Relaxed structures from a DFT study of interstitial B in InAl7N8 (Cm)

They can include metastable forms and reference structures, such as a clean host or a free molecule. Learned potentials proposed many of the starting structures, and made any amorphous part.

A periodic cell (Al28BIn4N32, charge +1), relaxed in HSE06:
65
Lattice="-5.0701 6.3149 5.4776 5.0701 6.3149 -5.4776 -5.1002 6.3149 -5.4806" pbc="T T T"
Al 0.078 11.131 -8.118
N -0.692 9.46 -7.556
Al -2.699 9.46 -7.433
Al -2.554 12.648 -7.287
N -0.605 12.644 -7.271
Al -2.613 15.774 -7.34
Al -5.002 15.774 -5.563
N -3.156 9.458 -5.496
In -0.021 9.459 -5.497
N 2.079 9.457 -5.462
N -3.023 12.65 -5.453
N -3.126 15.774 -5.459
Al -0.018 6.274 -5.415
N 1.929 6.256 -5.422
Al -5.109 9.459 -5.447
Al -2.572 7.875 -4.556
Al -2.573 11.042 -4.558
N -0.682 7.772 -4.504
Al 2.52 7.862 -4.521
N -5.764 7.965 -4.479
N -5.765 10.952 -4.478
N -0.683 11.145 -4.503
Al -2.541 14.187 -4.502
N -5.743 14.449 -4.37
N -5.744 17.098 -4.369
B -6.276 15.776 -3.605
Al -0.026 7.869 -2.751
N -3.201 11.021 -2.751
Al -0.026 11.048 -2.751
N -3.145 4.73 -2.675
Al -0.069 4.769 -2.682
Al -5.107 7.912 -2.735
N -3.201 7.895 -2.75
N 1.882 7.878 -2.717
Al -5.108 11.006 -2.734
N -3.143 14.189 -2.676
N 1.808 4.825 -2.645
Al -4.991 14.104 -2.642
N -5.815 9.458 -1.982
N -0.737 6.356 -1.92
Al -2.538 9.459 -1.873
N -0.736 12.562 -1.921
Al -2.492 3.145 -1.794
N -0.596 3.144 -1.798
Al -2.605 6.359 -1.79
N -0.592 9.459 -1.834
Al -7.623 12.585 -1.808
N -5.674 12.591 -1.794
Al -2.605 12.558 -1.794
N -3.057 9.46 -0.102
In -0.023 6.342 0.02
In -5.14 9.46 -0.016
N -8.093 12.582 0.025
In -0.022 12.575 0.021
Al -5.089 6.327 0.063
N -3.142 6.347 0.06
Al -2.551 4.739 0.956
N -5.749 7.771 1.039
Al -2.625 8.007 1.033
Al -2.628 10.913 1.035
Al -7.612 11.046 0.977
N -5.751 11.147 1.038
N -3.188 4.726 2.76
Al -5.137 7.835 2.796
N -3.26 7.778 2.832

A periodic cell (Al28BIn4N32, net moment 1 μB), relaxed in HSE06:
65
Lattice="-5.0701 6.3149 5.4776 5.0701 6.3149 -5.4776 -5.1002 6.3149 -5.4806" pbc="T T T"
Al -0.033 11.042 -8.182
Al -2.592 15.675 -7.496
N -0.706 9.475 -7.398
Al -2.601 9.464 -7.265
Al -2.503 12.608 -7.283
N -0.589 12.633 -7.258
N -3.44 15.047 -5.814
N 1.941 6.322 -5.478
In 0.048 9.492 -5.459
N 2.148 9.47 -5.476
Al 0.024 6.391 -5.43
N -2.922 6.46 -5.432
Al -5.11 9.463 -5.416
N -3.164 9.482 -5.426
N -2.958 12.484 -5.449
Al -0.026 12.62 -5.413
In -5.055 12.653 -5.427
B -3.192 16.238 -5.256
Al 2.59 7.862 -4.58
N -5.71 7.966 -4.469
Al -2.528 7.984 -4.481
Al -2.525 10.99 -4.483
Al -2.502 14.01 -4.492
N -0.653 7.83 -4.437
N -5.748 10.942 -4.447
N -0.645 11.155 -4.428
N -5.83 14.295 -4.413
N -5.848 17.262 -4.411
Al -2.352 5.097 -4.291
N 1.91 7.791 -2.827
N 1.92 4.738 -2.655
Al -5.093 7.89 -2.711
N -3.188 7.919 -2.675
Al -0.011 7.881 -2.694
Al -5.108 11.035 -2.704
N -3.199 11.036 -2.692
Al -0.019 11.063 -2.681
Al -5.111 14.229 -2.704
N -3.182 14.222 -2.724
N -3.173 4.799 -2.602
Al 0.039 4.781 -2.631
N -0.708 6.339 -1.889
N -5.799 9.456 -1.939
N -0.695 12.628 -1.912
Al -2.479 3.179 -1.839
N -0.566 3.169 -1.794
Al -2.559 9.484 -1.796
N -0.659 9.481 -1.829
Al -7.567 12.628 -1.779
N -5.652 12.63 -1.788
Al -2.586 12.621 -1.816
Al -2.599 6.369 -1.717
Al -0.251 9.449 0.027
N -3.023 9.473 0.041
In -10.087 12.549 0.034
N -3.163 6.322 0.096
In -5.166 9.526 0.052
Al -2.518 4.735 0.97
N -5.721 7.78 1.039
Al -2.593 7.899 1.016
Al -2.606 11.064 0.992
N -5.574 11.281 1.097
N -3.162 4.723 2.799
Al -5.083 7.877 2.802
N -3.179 7.868 2.822

A periodic cell (Al28BIn4N32, charge -1, net moment 2 μB), relaxed in HSE06:
65
Lattice="-5.0701 6.3149 5.4776 5.0701 6.3149 -5.4776 -5.1002 6.3149 -5.4806" pbc="T T T"
Al -0.022 11.041 -8.187
N -0.708 9.48 -7.393
Al -2.603 15.73 -7.415
Al -2.603 9.465 -7.261
Al -2.506 12.633 -7.281
N -0.59 12.634 -7.273
N -3.579 14.939 -5.846
N 1.946 6.319 -5.469
In 0.063 9.487 -5.46
N 2.161 9.475 -5.494
Al 0.019 6.385 -5.412
N -2.932 6.455 -5.414
Al -5.106 9.473 -5.42
N -3.159 9.479 -5.421
N -2.931 12.479 -5.442
Al -0.036 12.619 -5.421
In -5.026 12.685 -5.411
B -3.008 16.118 -5.326
Al 2.596 7.875 -4.579
N -5.703 7.966 -4.487
Al -2.519 7.975 -4.471
N -5.739 10.955 -4.457
Al -2.517 10.991 -4.479
Al -2.529 14.067 -4.491
N -0.642 7.839 -4.425
N -0.641 11.146 -4.435
N -5.867 14.292 -4.387
N -5.822 17.243 -4.429
Al -2.398 5.016 -4.323
N 1.933 7.823 -2.836
N 1.927 4.745 -2.654
Al -5.085 7.889 -2.726
N -3.178 7.923 -2.673
Al 0.016 7.906 -2.675
Al -5.106 11.032 -2.707
N -3.197 11.038 -2.691
Al -0.021 11.069 -2.689
Al -5.126 14.224 -2.693
N -3.2 14.212 -2.701
N -3.173 4.825 -2.584
Al 0.038 4.797 -2.629
N -5.776 9.444 -1.982
Al -2.483 3.188 -1.865
N -0.687 6.36 -1.87
N -0.703 12.633 -1.916
N -0.564 3.175 -1.798
Al -2.568 9.488 -1.777
N -0.67 9.502 -1.819
Al -7.577 12.596 -1.762
N -5.659 12.622 -1.776
Al -2.595 12.623 -1.814
Al -2.58 6.38 -1.717
Al -0.187 9.417 0.042
In -5.25 9.546 0.048
N -3.068 9.476 0.048
In -10.089 12.549 0.025
N -3.17 6.331 0.088
Al -2.512 4.746 0.952
N -5.72 7.762 1.041
Al -2.621 7.907 1.021
Al -2.598 11.049 0.989
N -5.595 11.3 1.119
N -3.175 4.744 2.748
Al -5.084 7.881 2.795
N -3.185 7.862 2.842

A periodic cell (Al28BIn4N32, charge -2, net moment 1 μB), relaxed in HSE06:
65
Lattice="-5.0701 6.3149 5.4776 5.0701 6.3149 -5.4776 -5.1002 6.3149 -5.4806" pbc="T T T"
Al 0.014 10.982 -8.144
N -0.709 9.424 -7.394
Al -2.603 9.425 -7.288
Al -2.49 12.606 -7.345
N -0.582 12.597 -7.297
Al -2.589 15.798 -7.272
In 0.11 9.276 -5.46
N -3.243 9.476 -5.514
N 2.226 9.57 -5.472
In -5.003 12.621 -5.496
N -2.905 12.605 -5.496
N -3.138 15.766 -5.454
Al -0.466 6.443 -5.39
Al -0.007 12.6 -5.449
Al -5.064 15.727 -5.445
N 1.152 7.168 -5.233
Al -2.485 10.97 -4.62
Al -2.487 14.205 -4.572
Al -2.817 7.921 -4.483
N -5.723 10.987 -4.461
N -0.606 11.079 -4.544
N -5.71 14.269 -4.46
Al 2.582 7.98 -4.425
N -5.653 8.083 -4.41
N -5.591 17.143 -4.413
N -1.027 7.921 -4.328
N -3.161 10.934 -2.866
Al -0.023 7.859 -2.776
Al 0.025 11.003 -2.789
N -3.155 14.204 -2.795
N -3.166 4.7 -2.667
Al -0.016 4.745 -2.744
N 1.904 4.693 -2.671
Al -5.112 7.913 -2.656
Al -5.083 11.038 -2.718
Al -5.083 14.175 -2.692
N -3.248 7.89 -2.611
N 1.925 7.902 -2.614
Al -2.5 12.535 -2.06
N -0.589 12.597 -2.104
N -0.574 3.131 -1.855
N -0.682 6.301 -1.946
N -5.778 9.496 -1.914
Al -2.48 3.116 -1.823
Al -2.581 6.304 -1.811
Al -2.474 9.462 -1.826
N -0.554 9.46 -1.8
Al -7.683 12.606 -1.83
N -5.776 12.598 -1.839
B -2.893 12.512 -0.086
Al -0.054 3.2 0.014
N -3.127 6.311 0.033
N -2.897 9.398 0.026
In -4.991 9.576 0.014
N -8.178 12.622 0.002
In -0.287 12.616 -0.015
N -5.681 7.816 0.942
Al -2.489 4.773 0.957
Al -2.486 7.847 0.956
Al -7.73 11.05 0.969
N -5.846 11.168 1.035
Al -2.376 10.922 1.053
N -3.152 4.715 2.747
Al -5.047 7.878 2.695
N -3.151 7.867 2.741

A periodic cell (Al28BIn4N32, charge -3), relaxed in HSE06:
65
Lattice="-5.0701 6.3149 5.4776 5.0701 6.3149 -5.4776 -5.1002 6.3149 -5.4806" pbc="T T T"
Al 0.01 10.98 -8.16
N -0.701 9.422 -7.397
Al -2.599 9.43 -7.29
Al -2.468 12.601 -7.345
N -0.569 12.587 -7.297
In 4.673 6.323 -5.486
In 0.101 9.235 -5.455
N -3.255 9.521 -5.533
N 2.237 9.558 -5.487
In -4.987 12.631 -5.537
N -2.89 12.604 -5.491
Al 0.008 12.593 -5.454
Al -5.071 15.721 -5.484
N -3.147 15.76 -5.453
Al -0.536 6.452 -5.35
N 1.033 7.13 -4.88
Al -2.47 10.977 -4.599
N -0.584 11.069 -4.556
Al -2.477 14.208 -4.576
Al -2.938 7.931 -4.494
N -5.717 11.017 -4.461
N -5.706 14.259 -4.48
Al 2.64 7.983 -4.447
N -5.55 8.131 -4.391
N -5.599 17.127 -4.428
N -1.163 7.962 -4.349
Al 0.093 7.762 -2.97
Al -0.008 4.742 -2.769
N -3.142 10.955 -2.835
Al 0.025 10.989 -2.788
N -3.169 14.22 -2.804
N -3.172 4.699 -2.667
N 1.912 4.685 -2.678
Al -5.064 11.06 -2.712
Al -5.091 14.184 -2.72
Al -5.12 7.932 -2.625
N -3.267 7.881 -2.587
N 2.034 7.915 -2.584
N -0.603 12.583 -2.113
N -0.661 6.299 -1.986
Al -2.525 12.583 -1.968
N -0.569 3.129 -1.869
Al -2.432 9.427 -1.856
N -5.762 9.532 -1.895
Al -2.472 3.114 -1.833
Al -2.563 6.308 -1.832
N -0.515 9.42 -1.847
Al -7.641 9.498 -1.781
Al -7.692 12.609 -1.822
N -5.768 12.626 -1.82
Al -0.049 3.234 0.004
N -3.113 6.289 0.022
N -2.872 9.346 -0.002
In -4.957 9.6 0.017
N -8.217 12.609 -0.008
B -2.915 12.564 0.015
N -5.666 7.821 0.931
Al -2.479 7.821 0.946
Al -2.485 4.76 0.953
Al -2.411 10.898 1.011
Al -7.767 11.045 0.962
N -5.891 11.145 1.034
N -3.143 4.722 2.743
Al -5.049 7.862 2.694
N -3.149 7.864 2.734

A periodic cell (Al28BIn4N32, charge -1), relaxed in HSE06:
65
Lattice="-5.0701 6.3149 5.4776 5.0701 6.3149 -5.4776 -5.1002 6.3149 -5.4806" pbc="T T T"
Al -0.053 11.057 -8.184
Al -2.565 15.643 -7.493
N -0.702 9.483 -7.384
Al -2.6 9.47 -7.256
Al -2.509 12.636 -7.263
N -0.589 12.646 -7.24
N -3.322 14.923 -5.918
N 2.164 9.477 -5.489
N -2.909 6.418 -5.429
Al 0.007 6.406 -5.426
Al -5.1 9.473 -5.417
N -3.154 9.452 -5.416
In 0.064 9.488 -5.448
N -2.943 12.437 -5.426
Al -0.016 12.616 -5.404
In -5.027 12.727 -5.426
In -5.007 18.826 -5.432
B -3.302 16.164 -5.289
Al 2.607 7.856 -4.609
Al -2.525 7.947 -4.472
N -5.692 7.967 -4.488
N -5.728 10.973 -4.468
Al -2.513 10.961 -4.468
Al -2.473 14.009 -4.528
N -0.653 7.841 -4.418
N -0.629 11.146 -4.415
N -5.841 14.344 -4.41
N -5.972 17.345 -4.353
N 1.919 7.78 -2.885
Al -5.089 7.888 -2.72
N -3.188 7.914 -2.671
Al 0.006 7.896 -2.665
Al -5.099 11.048 -2.719
N -3.194 11.029 -2.688
Al -0.008 11.05 -2.661
Al -5.107 14.248 -2.714
N -3.175 14.221 -2.744
N 1.891 4.745 -2.611
N -3.182 4.798 -2.614
Al 0.025 4.794 -2.612
N -5.772 9.464 -1.971
Al -2.483 3.179 -1.858
N -0.711 6.349 -1.875
N -0.69 12.625 -1.905
N -0.57 3.168 -1.794
Al -2.568 9.48 -1.773
N -0.676 9.488 -1.808
Al -7.564 12.612 -1.781
N -5.652 12.641 -1.797
Al -2.584 12.621 -1.829
Al -2.595 6.362 -1.729
In -5.228 9.531 0.045
N -3.157 12.657 -0.031
N -3.153 6.326 0.094
N -3.07 9.488 0.053
Al -0.242 9.562 0.082
Al -2.498 4.742 0.964
Al -2.6 7.921 1.013
Al -2.693 11.094 1.013
N -5.695 7.769 1.052
Al -7.428 11.301 1.139
N -5.552 11.296 1.109
N -3.149 4.708 2.791
Al -5.075 7.875 2.811
N -3.174 7.866 2.833

A periodic cell (Al28BIn4N32, charge +3), relaxed in DD-RSH-CAM:
65
Lattice="-5.0701 6.3149 5.4776 5.0701 6.3149 -5.4776 -5.1002 6.3149 -5.4806" pbc="T T T"
Al 0.073 11.211 -8.096
N -0.755 9.471 -7.656
Al -2.606 15.786 -7.353
Al -2.792 9.471 -7.291
Al -2.561 12.656 -7.298
N -0.627 12.675 -7.268
N -3.033 6.288 -5.456
N 1.915 6.303 -5.451
N -3.182 9.471 -5.451
In -0.029 9.471 -5.498
N 2.064 9.471 -5.488
N -3.032 12.655 -5.457
N -3.143 15.786 -5.474
Al -0.052 6.292 -5.426
Al -5.147 9.471 -5.427
Al -0.052 12.651 -5.426
N -0.694 7.787 -4.522
Al -2.577 7.884 -4.525
Al 2.515 7.892 -4.527
N -5.775 7.973 -4.467
N -5.775 10.969 -4.467
Al -2.577 11.059 -4.525
N -0.694 11.156 -4.522
Al -2.534 14.201 -4.521
N -5.779 14.519 -4.351
N -5.779 17.054 -4.351
B -5.897 15.786 -3.638
Al -0.028 7.874 -2.773
Al -0.028 11.069 -2.773
N -3.163 4.738 -2.697
Al -0.055 4.765 -2.701
N 1.866 4.763 -2.699
Al -5.11 7.936 -2.726
N -3.202 7.911 -2.72
N 1.876 7.882 -2.73
Al -5.11 11.006 -2.726
N -3.202 11.032 -2.72
N -3.163 14.204 -2.697
Al -4.997 14.047 -2.619
N -5.81 9.471 -1.972
N -0.721 6.356 -1.938
N -0.605 9.471 -1.875
N -0.721 12.587 -1.939
Al -2.489 3.156 -1.811
N -0.582 3.157 -1.798
Al -2.592 6.354 -1.819
Al -2.537 9.472 -1.838
Al -7.631 12.601 -1.82
N -5.697 12.582 -1.79
Al -2.591 12.588 -1.819
Al 0.105 9.472 -0.183
N -3.155 6.324 0.027
In -0.018 6.324 -0.001
In -5.127 9.471 -0.015
N -3.003 9.472 0.01
In -0.019 12.619 -0.001
Al -2.555 4.735 0.95
N -5.74 7.785 1.032
Al -2.69 7.89 0.958
Al -7.605 11.057 0.957
Al -2.69 11.053 0.958
N -5.74 11.158 1.032
N -3.194 4.746 2.747
Al -5.125 7.863 2.777
N -3.204 7.865 2.779

A periodic cell (Al28BIn4N32, charge +2, net moment 1 μB), relaxed in DD-RSH-CAM:
65
Lattice="-5.0701 6.3149 5.4776 5.0701 6.3149 -5.4776 -5.1002 6.3149 -5.4806" pbc="T T T"
Al 0.068 11.164 -8.118
N -0.745 9.471 -7.596
Al -2.736 9.472 -7.336
Al -2.553 12.652 -7.3
N -0.614 12.66 -7.277
Al -2.612 15.786 -7.35
N -3.172 9.471 -5.468
In -0.018 9.471 -5.502
N 2.079 9.472 -5.484
N -3.021 12.652 -5.462
N -3.134 15.786 -5.468
Al -0.037 6.3 -5.427
N 1.921 6.292 -5.443
Al -5.131 9.471 -5.438
Al -0.037 12.643 -5.426
N -0.689 7.79 -4.51
Al -2.574 7.886 -4.537
Al 2.517 7.889 -4.529
N -5.771 7.977 -4.475
N -5.771 10.966 -4.475
Al -2.574 11.057 -4.537
N -0.689 11.153 -4.51
Al -2.539 14.197 -4.517
N -5.778 14.48 -4.37
N -5.778 17.092 -4.37
B -6.147 15.786 -3.63
Al -0.025 7.879 -2.761
Al -0.026 11.064 -2.76
N -3.158 4.738 -2.694
Al -0.057 4.77 -2.702
N 1.845 4.787 -2.683
Al -5.109 7.928 -2.733
N -3.2 7.912 -2.731
N 1.882 7.882 -2.727
Al -5.109 11.014 -2.733
N -3.2 11.031 -2.731
N -3.159 14.205 -2.694
Al -5.002 14.094 -2.641
N -5.813 9.471 -1.981
N -0.724 6.356 -1.935
N -0.725 12.586 -1.935
Al -2.49 3.156 -1.814
N -0.587 3.157 -1.803
Al -2.597 6.357 -1.814
Al -2.534 9.472 -1.847
N -0.597 9.471 -1.849
Al -7.623 12.606 -1.822
N -5.685 12.598 -1.799
Al -2.597 12.585 -1.814
Al 0.099 9.471 -0.121
N -3.149 6.336 0.034
In -0.016 6.342 0.008
In -5.131 9.471 -0.017
N -3.024 9.471 -0.035
N -8.091 12.605 0.015
In -0.016 12.601 0.008
Al -2.553 4.74 0.949
N -5.745 7.777 1.026
Al -2.652 7.93 0.979
Al -2.652 11.013 0.979
Al -7.609 11.06 0.961
N -5.745 11.165 1.026
N -3.188 4.746 2.751
N -3.225 7.841 2.795
Al -5.127 7.858 2.776

A periodic cell (Al28BIn4N32, charge +1), relaxed in DD-RSH-CAM:
65
Lattice="-5.0701 6.3149 5.4776 5.0701 6.3149 -5.4776 -5.1002 6.3149 -5.4806" pbc="T T T"
Al 0.079 11.128 -8.121
N -0.692 9.46 -7.558
Al -2.7 9.46 -7.433
Al -2.555 12.646 -7.287
N -0.605 12.641 -7.272
Al -2.611 15.774 -7.342
Al -5 15.774 -5.56
N -3.155 9.458 -5.493
In -0.024 9.459 -5.494
N 2.079 9.457 -5.463
N -3.022 12.649 -5.454
N -3.124 15.774 -5.46
Al -0.019 6.276 -5.414
N 1.93 6.259 -5.423
Al -5.11 9.459 -5.446
Al -2.571 7.873 -4.554
Al -2.572 11.044 -4.555
N -0.683 7.77 -4.501
Al 2.521 7.865 -4.52
N -5.765 7.968 -4.477
N -5.766 10.949 -4.476
N -0.684 11.147 -4.5
Al -2.54 14.184 -4.503
N -5.744 14.452 -4.369
N -5.745 17.096 -4.368
B -6.274 15.776 -3.605
N -3.145 4.731 -2.676
Al -0.069 4.769 -2.685
Al -5.108 7.913 -2.735
N -3.201 7.896 -2.747
Al -0.026 7.868 -2.75
N 1.882 7.878 -2.716
Al -5.108 11.005 -2.734
N -3.201 11.021 -2.749
Al -0.026 11.049 -2.75
N -3.144 14.188 -2.677
N 1.807 4.823 -2.646
Al -4.99 14.107 -2.644
N -5.815 9.458 -1.984
N -0.736 6.355 -1.923
Al -2.538 9.459 -1.869
N -0.735 12.563 -1.924
Al -2.493 3.145 -1.794
N -0.598 3.144 -1.799
Al -2.603 6.358 -1.792
N -0.591 9.459 -1.831
Al -7.623 12.587 -1.809
N -5.674 12.593 -1.796
Al -2.602 12.559 -1.796
N -3.056 9.46 -0.099
In -0.025 6.339 0.019
In -5.142 9.46 -0.016
N -8.093 12.584 0.024
In -0.024 12.578 0.02
Al -5.09 6.325 0.064
N -3.142 6.344 0.059
Al -2.55 4.736 0.957
N -5.751 7.768 1.038
Al -2.625 8.007 1.033
Al -2.628 10.913 1.034
Al -7.611 11.049 0.976
N -5.752 11.149 1.038
N -3.188 4.727 2.761
Al -5.137 7.834 2.793
N -3.26 7.78 2.83

A periodic cell (Al28BIn4N32, net moment 1 μB), relaxed in DD-RSH-CAM:
65
Lattice="-5.0701 6.3149 5.4776 5.0701 6.3149 -5.4776 -5.1002 6.3149 -5.4806" pbc="T T T"
Al -0.034 11.041 -8.182
Al -2.591 15.673 -7.498
N -0.706 9.475 -7.401
Al -2.601 9.465 -7.267
Al -2.503 12.607 -7.282
N -0.59 12.633 -7.258
N -3.436 15.049 -5.81
N 1.942 6.323 -5.476
In 0.045 9.492 -5.458
N 2.147 9.47 -5.475
Al 0.025 6.389 -5.427
N -2.922 6.461 -5.431
Al -5.11 9.463 -5.413
N -3.161 9.483 -5.426
N -2.958 12.485 -5.449
Al -0.026 12.619 -5.411
In -5.057 12.653 -5.429
B -3.19 16.239 -5.255
Al 2.588 7.863 -4.578
N -5.713 7.97 -4.467
Al -2.527 7.983 -4.483
Al -2.525 10.994 -4.485
Al -2.502 14.006 -4.492
N -0.654 7.828 -4.437
N -5.749 10.941 -4.446
N -0.647 11.156 -4.427
N -5.83 14.296 -4.412
N -5.847 17.259 -4.41
Al -2.35 5.103 -4.29
N 1.91 7.793 -2.825
N 1.919 4.738 -2.656
Al -5.093 7.892 -2.711
N -3.188 7.92 -2.676
Al -0.012 7.879 -2.697
Al -5.108 11.035 -2.705
N -3.198 11.036 -2.693
Al -0.02 11.063 -2.682
Al -5.112 14.23 -2.705
N -3.182 14.22 -2.724
N -3.172 4.801 -2.602
Al 0.039 4.781 -2.634
N -0.708 6.338 -1.893
N -5.799 9.456 -1.942
N -0.695 12.627 -1.914
Al -2.478 3.179 -1.836
N -0.566 3.169 -1.794
Al -2.559 9.483 -1.796
N -0.66 9.48 -1.829
Al -7.567 12.63 -1.778
N -5.652 12.63 -1.787
Al -2.585 12.619 -1.814
Al -2.598 6.37 -1.719
Al -0.254 9.446 0.027
N -3.02 9.473 0.041
In -10.091 12.552 0.035
N -3.161 6.322 0.095
In -5.165 9.525 0.053
Al -2.516 4.734 0.969
N -5.723 7.776 1.041
Al -2.591 7.899 1.015
Al -2.602 11.062 0.993
N -5.576 11.282 1.097
N -3.161 4.722 2.798
Al -5.083 7.876 2.801
N -3.179 7.869 2.821

A periodic cell (Al28BIn4N32, charge -1, net moment 2 μB), relaxed in DD-RSH-CAM:
65
Lattice="-5.0701 6.3149 5.4776 5.0701 6.3149 -5.4776 -5.1002 6.3149 -5.4806" pbc="T T T"
Al -0.023 11.04 -8.188
N -0.708 9.48 -7.395
Al -2.602 15.729 -7.417
Al -2.603 9.466 -7.262
Al -2.505 12.63 -7.281
N -0.591 12.635 -7.273
N -3.577 14.941 -5.842
N 1.948 6.319 -5.467
In 0.059 9.487 -5.459
N 2.16 9.475 -5.492
Al 0.02 6.384 -5.41
N -2.932 6.456 -5.413
Al -5.107 9.473 -5.417
N -3.157 9.48 -5.421
N -2.933 12.48 -5.442
Al -0.036 12.619 -5.418
In -5.029 12.685 -5.413
B -3.007 16.118 -5.324
Al 2.594 7.877 -4.575
N -5.707 7.97 -4.484
Al -2.519 7.974 -4.473
N -5.74 10.955 -4.456
Al -2.518 10.995 -4.481
Al -2.529 14.062 -4.49
N -0.644 7.836 -4.427
N -0.644 11.148 -4.434
N -5.865 14.293 -4.386
N -5.82 17.24 -4.429
Al -2.396 5.022 -4.321
N 1.932 7.823 -2.832
N 1.926 4.745 -2.655
Al -5.086 7.892 -2.726
N -3.179 7.923 -2.674
Al 0.013 7.902 -2.679
Al -5.105 11.03 -2.708
N -3.196 11.038 -2.691
Al -0.022 11.069 -2.691
Al -5.126 14.225 -2.693
N -3.199 14.211 -2.7
N -3.173 4.826 -2.584
Al 0.038 4.797 -2.633
N -5.776 9.445 -1.983
Al -2.483 3.189 -1.861
N -0.687 6.358 -1.875
N -0.703 12.632 -1.919
N -0.564 3.175 -1.798
Al -2.567 9.488 -1.779
N -0.669 9.501 -1.82
Al -7.576 12.598 -1.761
N -5.659 12.622 -1.776
Al -2.594 12.622 -1.812
Al -2.581 6.38 -1.718
Al -0.189 9.414 0.042
In -5.248 9.545 0.049
N -3.062 9.475 0.047
In -10.092 12.553 0.026
N -3.169 6.331 0.087
Al -2.511 4.745 0.952
N -5.722 7.759 1.043
Al -2.617 7.907 1.021
Al -2.594 11.047 0.989
N -5.596 11.3 1.118
N -3.175 4.743 2.747
Al -5.084 7.879 2.794
N -3.185 7.863 2.839

A periodic cell (Al28BIn4N32, charge -2, net moment 1 μB), relaxed in DD-RSH-CAM:
65
Lattice="-5.0701 6.3149 5.4776 5.0701 6.3149 -5.4776 -5.1002 6.3149 -5.4806" pbc="T T T"
Al 0.013 10.982 -8.146
N -0.708 9.424 -7.395
Al -2.603 9.424 -7.287
Al -2.49 12.608 -7.344
N -0.582 12.598 -7.298
Al -2.589 15.798 -7.273
N -3.099 6.308 -5.475
In 0.108 9.276 -5.46
N -3.24 9.475 -5.512
N 2.222 9.573 -5.473
In -5.007 12.62 -5.494
N -2.906 12.606 -5.496
N -3.138 15.767 -5.455
Al -0.459 6.441 -5.388
Al -0.008 12.599 -5.448
Al -5.064 15.729 -5.443
N 1.153 7.172 -5.231
Al -2.487 10.973 -4.62
Al -2.487 14.204 -4.574
Al -2.804 7.921 -4.483
N -5.725 10.983 -4.461
N -0.608 11.08 -4.541
N -5.712 14.271 -4.462
Al 2.578 7.986 -4.425
N -5.657 8.085 -4.41
N -5.593 17.14 -4.412
N -1.018 7.915 -4.328
N -3.162 10.936 -2.867
Al -0.027 7.859 -2.77
Al 0.025 11.007 -2.788
N -3.156 14.206 -2.797
N -3.167 4.701 -2.67
Al -0.017 4.744 -2.743
N 1.905 4.692 -2.668
Al -5.11 7.915 -2.66
Al -5.086 11.036 -2.721
Al -5.084 14.177 -2.697
N -3.247 7.891 -2.615
N 1.924 7.904 -2.614
Al -2.499 12.536 -2.066
N -0.589 12.597 -2.102
N -0.574 3.129 -1.853
N -0.684 6.298 -1.947
N -5.779 9.494 -1.918
Al -2.479 3.119 -1.822
Al -2.582 6.304 -1.813
Al -2.476 9.462 -1.825
N -0.556 9.463 -1.799
Al -7.68 12.606 -1.831
N -5.775 12.6 -1.84
B -2.897 12.515 -0.085
Al -0.051 3.198 0.019
N -3.126 6.31 0.032
N -2.899 9.396 0.027
In -4.996 9.571 0.013
In -0.283 12.615 -0.011
N -5.683 7.812 0.946
Al -2.489 4.771 0.955
Al -2.487 7.847 0.956
Al -7.725 11.05 0.969
N -5.844 11.17 1.037
Al -2.374 10.915 1.056
N -3.153 4.716 2.747
Al -5.047 7.875 2.696
N -3.152 7.866 2.741

A periodic cell (Al28BIn4N32, charge -3), relaxed in DD-RSH-CAM:
65
Lattice="-5.0701 6.3149 5.4776 5.0701 6.3149 -5.4776 -5.1002 6.3149 -5.4806" pbc="T T T"
Al 0.011 10.978 -8.163
N -0.701 9.419 -7.402
Al -2.599 9.431 -7.287
Al -2.471 12.604 -7.348
N -0.572 12.588 -7.302
In 4.664 6.324 -5.476
In 0.098 9.238 -5.454
N -3.248 9.515 -5.527
N 2.232 9.563 -5.481
In -4.995 12.631 -5.537
N -2.897 12.605 -5.495
Al 0.002 12.593 -5.458
Al -5.07 15.72 -5.481
N -3.145 15.764 -5.457
Al -0.522 6.445 -5.352
N 1.031 7.137 -4.882
Al -2.473 10.982 -4.601
N -0.588 11.074 -4.552
Al -2.483 14.206 -4.58
Al -2.917 7.926 -4.494
Al 2.633 7.981 -4.454
N -5.717 11.014 -4.46
N -5.708 14.259 -4.48
N -5.557 8.136 -4.388
N -5.601 17.121 -4.427
N -1.151 7.951 -4.35
Al 0.093 7.754 -2.967
Al -0.008 4.741 -2.768
N -3.137 10.957 -2.837
Al 0.027 10.995 -2.787
N -3.166 14.225 -2.809
N -3.171 4.7 -2.67
N 1.913 4.681 -2.676
Al -5.061 11.059 -2.713
Al -5.089 14.184 -2.724
Al -5.113 7.934 -2.631
N -3.261 7.883 -2.593
N 2.032 7.918 -2.588
N -0.602 12.584 -2.112
N -0.665 6.295 -1.989
Al -2.524 12.588 -1.971
N -0.569 3.13 -1.863
N -5.761 9.531 -1.903
Al -2.471 3.117 -1.827
Al -2.567 6.308 -1.83
Al -2.435 9.429 -1.847
N -0.518 9.428 -1.845
Al -7.639 9.494 -1.784
Al -7.691 12.61 -1.821
N -5.771 12.628 -1.825
Al -0.04 3.232 0.011
N -3.117 6.29 0.026
N -2.879 9.345 0.006
In -4.966 9.592 0.016
N -8.215 12.607 -0.007
B -2.921 12.564 0.014
N -5.673 7.813 0.937
Al -2.479 7.823 0.946
Al -2.482 4.763 0.951
Al -2.409 10.897 1.011
Al -7.759 11.045 0.963
N -5.887 11.146 1.036
N -3.14 4.721 2.742
Al -5.049 7.862 2.696
N -3.15 7.865 2.735
